Relaxed point defects in Ir3Si5 (P21/c)

Each is one defect in a periodic cell, named by the atoms that it adds and removes. Nearby atoms may have rearranged, and its site needn't be the most stable one. Unless it was free, the lattice is the bulk crystal's, which may come from another functional.

One interstitial Mg atom (Ir48MgSi80, charge +2), loosely relaxed in r2SCAN:
129
Lattice="-5.1598 0 10.3474 -12.8536 0 0.0011 0 -14.2235 0" pbc="T T T"
Ir -1.528 -9.462 0.061
Ir -7.962 -9.446 0.061
Si -4.196 -0.897 0.082
Si -10.684 -0.836 0.066
Mg -9.308 -3.295 0.452
Si -0.858 -4.892 0.699
Si -8.485 -7.261 0.778
Si -2.049 -7.279 0.776
Si -7.175 -4.946 0.759
Si -13.014 -12.096 0.938
Si -6.567 -12.077 0.94
Ir -4.234 -12.83 1.144
Ir -4.182 -8.457 1.064
Ir -10.607 -8.445 1.067
Si -1.425 -1.618 1.119
Ir -10.674 -12.826 1.15
Si -7.748 -1.437 1.161
Ir -11.988 -2.39 1.39
Ir -5.58 -2.364 1.375
Si -3.197 -10.655 1.484
Si -9.626 -10.646 1.489
Si -11.628 -6.347 1.689
Si -5.15 -6.335 1.703
Si -12.879 -8.691 1.775
Si -6.454 -8.678 1.773
Si -3.872 -4.006 2.006
Si -12.239 -0.186 2.129
Si -5.775 -0.152 2.144
Ir -1.676 -13.617 2.346
Ir -8.099 -13.585 2.36
Si -10.465 -4.106 2.358
Ir -1.575 -3.595 2.518
Ir -13.854 -10.715 2.649
Ir -7.427 -10.704 2.647
Ir -8.01 -3.594 2.565
Ir -13.751 -6.514 2.808
Ir -7.321 -6.495 2.809
Si -3.186 -7.312 3.042
Si -9.609 -7.307 3.051
Si -11.562 -11.111 3.174
Si -5.136 -11.105 3.177
Si -2.556 -1.55 3.375
Si -8.966 -1.538 3.411
Si -10.259 -13.416 3.466
Si -3.813 -13.409 3.469
Si -5.798 -3.53 3.694
Ir -9.838 -9.491 3.799
Ir -3.411 -9.494 3.793
Si -12.316 -3.535 3.755
Si -13.984 -8.745 4.05
Si -7.555 -8.734 4.048
Ir -11.201 -5.739 4.042
Ir -4.772 -5.729 4.003
Ir -11.243 -1.341 4.104
Ir -4.826 -1.326 4.092
Si -2.444 -5.024 4.176
Si -8.819 -5.028 4.255
Si -13.382 -0.139 4.381
Si -6.954 -0.139 4.394
Si -14.603 -11.983 4.473
Si -8.18 -11.976 4.476
Si -11.221 -8.036 5.096
Si -4.796 -8.026 5.075
Ir -13.91 -2.327 5.104
Ir -7.471 -2.335 5.113
Ir -10.536 -11.896 5.238
Ir -4.105 -11.891 5.239
Si -13.241 -6.278 5.236
Si -6.784 -6.236 5.269
Si -9.813 -2.245 5.884
Si -3.42 -2.227 5.851
Si -11.042 -14.084 5.96
Si -4.624 -14.076 5.957
Si -15.598 -9.256 6.111
Si -9.164 -9.254 6.117
Ir -13.179 -12.901 6.243
Ir -6.755 -12.896 6.247
Ir -13.264 -8.523 6.329
Ir -6.829 -8.517 6.32
Si -10.456 -5.531 6.311
Si -4.056 -5.533 6.271
Ir -14.616 -4.779 6.468
Ir -8.181 -4.756 6.545
Si -12.207 -10.7 6.666
Si -5.782 -10.695 6.662
Si -14.175 -0.794 6.878
Si -7.743 -0.803 6.883
Si -15.454 -12.668 6.951
Si -9.028 -12.671 6.951
Si -12.83 -3.141 7.09
Si -6.482 -3.113 7.179
Si -8.408 -6.954 7.295
Si -14.837 -6.95 7.295
Ir -10.705 -7.738 7.53
Ir -4.271 -7.732 7.519
Ir -4.189 -3.536 7.648
Ir -10.582 -3.536 7.696
Ir -16.437 -10.637 7.821
Ir -10.011 -10.64 7.82
Ir -16.328 -0.63 7.991
Ir -9.889 -0.63 7.994
Si -5.761 -14.056 8.221
Si -12.174 -14.048 8.219
Si -14.142 -10.237 8.344
Si -7.718 -10.248 8.348
Si -5.154 -5.574 8.548
Si -14.849 -3.589 8.509
Si -12.85 -7.912 8.644
Si -6.418 -7.934 8.636
Si -11.562 -5.563 8.579
Si -8.38 -3.594 8.863
Ir -12.411 -11.86 8.974
Ir -5.987 -11.864 8.966
Si -16.564 -12.607 9.219
Si -10.125 -12.619 9.22
Ir -13.761 -1.388 9.189
Ir -7.32 -1.42 9.194
Ir -13.843 -5.759 9.275
Ir -7.418 -5.8 9.27
Si -4.988 -2.174 9.41
Si -11.411 -2.135 9.395
Si -17.19 -9.361 9.64
Si -10.77 -9.366 9.639
Si -15.976 -6.965 9.556
Si -9.542 -6.986 9.554
Si -13.796 -13.312 10.259
Si -7.359 -13.341 10.253
Ir -16.556 -4.798 10.281
Ir -10.043 -4.787 10.286

One interstitial Mg atom (Ir48MgSi80), relaxed in r2SCAN:
129
Lattice="-5.1598 0 10.3474 -12.8536 0 0.0011 0 -14.2235 0" pbc="T T T"
Ir -7.972 -9.506 0.085
Ir -1.543 -9.488 0.061
Si -10.68 -0.871 0.066
Si -4.215 -0.917 0.077
Mg -9.312 -3.348 0.398
Si -0.862 -4.917 0.688
Si -2.073 -7.305 0.766
Si -7.19 -5.006 0.822
Si -13.015 -12.111 0.94
Si -6.58 -12.096 0.944
Si -8.501 -7.343 0.864
Ir -4.244 -12.854 1.149
Ir -10.64 -8.509 1.093
Ir -4.202 -8.483 1.068
Si -1.424 -1.619 1.111
Ir -10.673 -12.848 1.151
Si -7.773 -1.471 1.169
Ir -11.994 -2.403 1.387
Ir -5.596 -2.388 1.377
Si -9.628 -10.682 1.514
Si -3.207 -10.676 1.496
Si -11.636 -6.398 1.71
Si -5.183 -6.362 1.71
Si -12.905 -8.714 1.778
Si -6.471 -8.71 1.793
Si -3.866 -3.989 1.962
Si -12.24 -0.195 2.12
Si -5.78 -0.182 2.153
Ir -1.684 -13.612 2.332
Si -10.472 -4.133 2.339
Ir -8.097 -13.609 2.368
Ir -1.576 -3.598 2.483
Ir -8.026 -3.614 2.579
Ir -13.862 -10.729 2.655
Ir -7.431 -10.737 2.674
Ir -13.775 -6.547 2.781
Ir -7.343 -6.544 2.866
Si -3.22 -7.355 3.042
Si -9.633 -7.343 3.079
Si -11.568 -11.126 3.18
Si -5.138 -11.132 3.191
Si -8.972 -1.555 3.417
Si -2.54 -1.542 3.377
Si -10.262 -13.426 3.468
Si -3.817 -13.442 3.471
Si -5.813 -3.567 3.693
Ir -9.847 -9.518 3.836
Ir -3.406 -9.525 3.828
Si -12.313 -3.544 3.754
Ir -4.84 -5.792 4.005
Si -2.541 -5.083 4.025
Si -13.988 -8.755 4.07
Si -7.564 -8.771 4.076
Ir -11.218 -5.754 4.051
Ir -4.818 -1.368 4.099
Ir -11.241 -1.334 4.095
Si -8.839 -5.049 4.272
Si -6.949 -0.174 4.403
Si -13.376 -0.096 4.364
Si -14.626 -11.975 4.488
Si -8.189 -12.007 4.495
Si -4.804 -8.056 5.102
Si -11.237 -8.038 5.115
Ir -7.479 -2.363 5.122
Ir -13.853 -2.271 5.053
Ir -10.544 -11.911 5.249
Ir -4.12 -11.93 5.244
Si -13.311 -6.242 5.199
Si -6.812 -6.268 5.306
Si -3.359 -2.333 5.822
Si -9.831 -2.261 5.886
Si -11.058 -14.097 5.962
Si -4.613 -14.124 5.966
Si -9.178 -9.271 6.139
Ir -13.186 -12.887 6.243
Si -15.585 -9.205 6.159
Ir -14.76 -4.668 6.201
Ir -6.758 -12.931 6.255
Ir -6.837 -8.553 6.347
Si -10.485 -5.561 6.33
Si -4.098 -5.557 6.266
Ir -13.268 -8.493 6.353
Ir -8.2 -4.778 6.563
Si -12.219 -10.691 6.676
Si -5.779 -10.728 6.67
Si -14.165 -0.81 6.879
Si -7.748 -0.834 6.89
Si -15.458 -12.69 6.955
Si -9.035 -12.695 6.957
Si -12.869 -3.166 7.026
Si -6.467 -3.152 7.175
Si -8.421 -6.979 7.314
Si -14.777 -6.761 7.324
Ir -10.714 -7.76 7.546
Ir -4.25 -7.722 7.541
Ir -10.614 -3.559 7.69
Ir -4.177 -3.548 7.671
Ir -16.438 -10.651 7.822
Ir -10.019 -10.663 7.83
Ir -16.318 -0.645 7.998
Ir -9.901 -0.649 7.992
Si -12.191 -14.071 8.209
Si -5.756 -14.085 8.226
Si -7.718 -10.261 8.341
Si -14.145 -10.235 8.35
Si -14.721 -3.788 8.432
Si -6.404 -7.942 8.646
Si -11.618 -5.567 8.6
Si -5.143 -5.577 8.573
Si -12.873 -7.919 8.69
Si -8.398 -3.611 8.858
Ir -12.418 -11.881 8.974
Ir -5.988 -11.888 8.969
Si -16.559 -12.631 9.217
Si -10.14 -12.644 9.224
Ir -13.758 -1.383 9.209
Ir -7.333 -1.435 9.198
Ir -7.432 -5.821 9.269
Ir -13.828 -5.846 9.439
Si -11.434 -2.16 9.392
Si -4.982 -2.194 9.405
Si -17.196 -9.381 9.644
Si -10.793 -9.389 9.644
Si -15.945 -6.998 9.592
Si -9.565 -7 9.561
Si -7.367 -13.36 10.249
Si -13.8 -13.336 10.258
Ir -16.574 -4.855 10.334
Ir -10.053 -4.809 10.295

One interstitial Mg atom (Ir48MgSi80, charge +1, atomic moments summing to 0.7 μB), loosely relaxed in r2SCAN:
129
Lattice="-5.1598 0 10.3474 -12.8536 0 0.0011 0 -14.2235 0" pbc="T T T"
Ir -7.963 -9.46 0.068
Ir -1.53 -9.465 0.059
Si -4.201 -0.899 0.077
Si -10.681 -0.839 0.068
Mg -9.307 -3.315 0.428
Si -0.861 -4.894 0.694
Si -8.487 -7.284 0.815
Si -2.055 -7.282 0.769
Si -7.176 -4.959 0.783
Si -13.011 -12.092 0.936
Si -6.567 -12.079 0.942
Ir -10.671 -12.822 1.148
Ir -4.232 -12.832 1.144
Ir -10.618 -8.458 1.074
Ir -4.186 -8.459 1.064
Si -1.421 -1.611 1.115
Si -7.757 -1.443 1.165
Ir -11.987 -2.385 1.39
Ir -5.585 -2.367 1.372
Si -3.198 -10.655 1.486
Si -9.624 -10.649 1.496
Si -11.629 -6.356 1.694
Si -5.161 -6.338 1.703
Si -12.885 -8.692 1.773
Si -6.457 -8.682 1.779
Si -3.872 -3.998 1.997
Si -12.236 -0.179 2.123
Si -5.774 -0.156 2.144
Ir -1.675 -13.605 2.339
Ir -8.094 -13.585 2.363
Si -10.467 -4.106 2.352
Ir -1.574 -3.589 2.507
Ir -13.855 -10.712 2.648
Ir -8.014 -3.593 2.57
Ir -7.425 -10.708 2.655
Ir -13.758 -6.519 2.793
Ir -7.325 -6.506 2.832
Si -3.195 -7.32 3.039
Si -9.615 -7.313 3.06
Si -11.56 -11.109 3.173
Si -5.134 -11.106 3.182
Si -8.966 -1.535 3.412
Si -2.548 -1.538 3.373
Si -10.257 -13.41 3.465
Si -3.812 -13.412 3.467
Si -5.802 -3.534 3.693
Ir -9.836 -9.493 3.814
Ir -3.407 -9.496 3.803
Si -12.313 -3.53 3.756
Ir -11.206 -5.738 4.044
Ir -4.794 -5.742 3.998
Si -13.982 -8.742 4.055
Si -7.553 -8.74 4.057
Si -2.478 -5.04 4.118
Ir -11.238 -1.327 4.097
Ir -4.821 -1.331 4.092
Si -8.825 -5.028 4.261
Si -13.376 -0.114 4.373
Si -6.949 -0.145 4.396
Si -14.608 -11.974 4.476
Si -8.181 -11.98 4.482
Si -11.222 -8.03 5.102
Si -4.795 -8.028 5.083
Ir -13.887 -2.293 5.081
Ir -7.472 -2.338 5.115
Ir -10.535 -11.893 5.241
Ir -4.107 -11.897 5.239
Si -13.264 -6.269 5.215
Si -6.791 -6.24 5.281
Si -3.391 -2.249 5.841
Si -9.818 -2.24 5.883
Si -11.047 -14.08 5.958
Si -4.616 -14.085 5.959
Si -9.163 -9.253 6.125
Si -15.589 -9.229 6.128
Ir -13.179 -12.886 6.24
Ir -6.753 -12.903 6.248
Ir -13.26 -8.507 6.335
Ir -6.827 -8.523 6.329
Si -10.464 -5.536 6.317
Si -4.073 -5.537 6.267
Ir -14.672 -4.751 6.352
Ir -8.184 -4.757 6.551
Si -12.208 -10.689 6.669
Si -5.778 -10.701 6.663
Si -14.161 -0.793 6.881
Si -7.741 -0.808 6.885
Si -15.451 -12.668 6.951
Si -9.027 -12.674 6.952
Si -12.84 -3.154 7.047
Si -6.47 -3.12 7.175
Si -8.409 -6.957 7.3
Si -14.814 -6.885 7.309
Ir -10.702 -7.741 7.533
Ir -4.261 -7.724 7.525
Ir -10.591 -3.537 7.69
Ir -4.174 -3.532 7.652
Ir -16.436 -10.635 7.818
Ir -10.011 -10.643 7.821
Ir -16.32 -0.626 7.992
Ir -9.892 -0.629 7.991
Si -5.755 -14.06 8.222
Si -12.181 -14.049 8.215
Si -14.139 -10.227 8.342
Si -7.715 -10.246 8.343
Si -14.782 -3.632 8.47
Si -6.41 -7.93 8.638
Si -11.579 -5.558 8.585
Si -5.147 -5.567 8.554
Si -12.856 -7.904 8.659
Si -8.383 -3.592 8.859
Ir -12.407 -11.857 8.975
Ir -5.984 -11.865 8.965
Si -16.558 -12.607 9.217
Si -10.127 -12.622 9.22
Ir -13.762 -1.368 9.207
Ir -7.321 -1.419 9.194
Ir -7.421 -5.801 9.266
Ir -13.831 -5.791 9.353
Si -4.979 -2.178 9.408
Si -11.422 -2.135 9.389
Si -17.188 -9.357 9.639
Si -10.776 -9.368 9.639
Si -15.958 -6.964 9.57
Si -9.548 -6.983 9.554
Si -7.358 -13.342 10.25
Si -13.794 -13.309 10.258
Ir -16.569 -4.81 10.3
Ir -10.043 -4.787 10.289
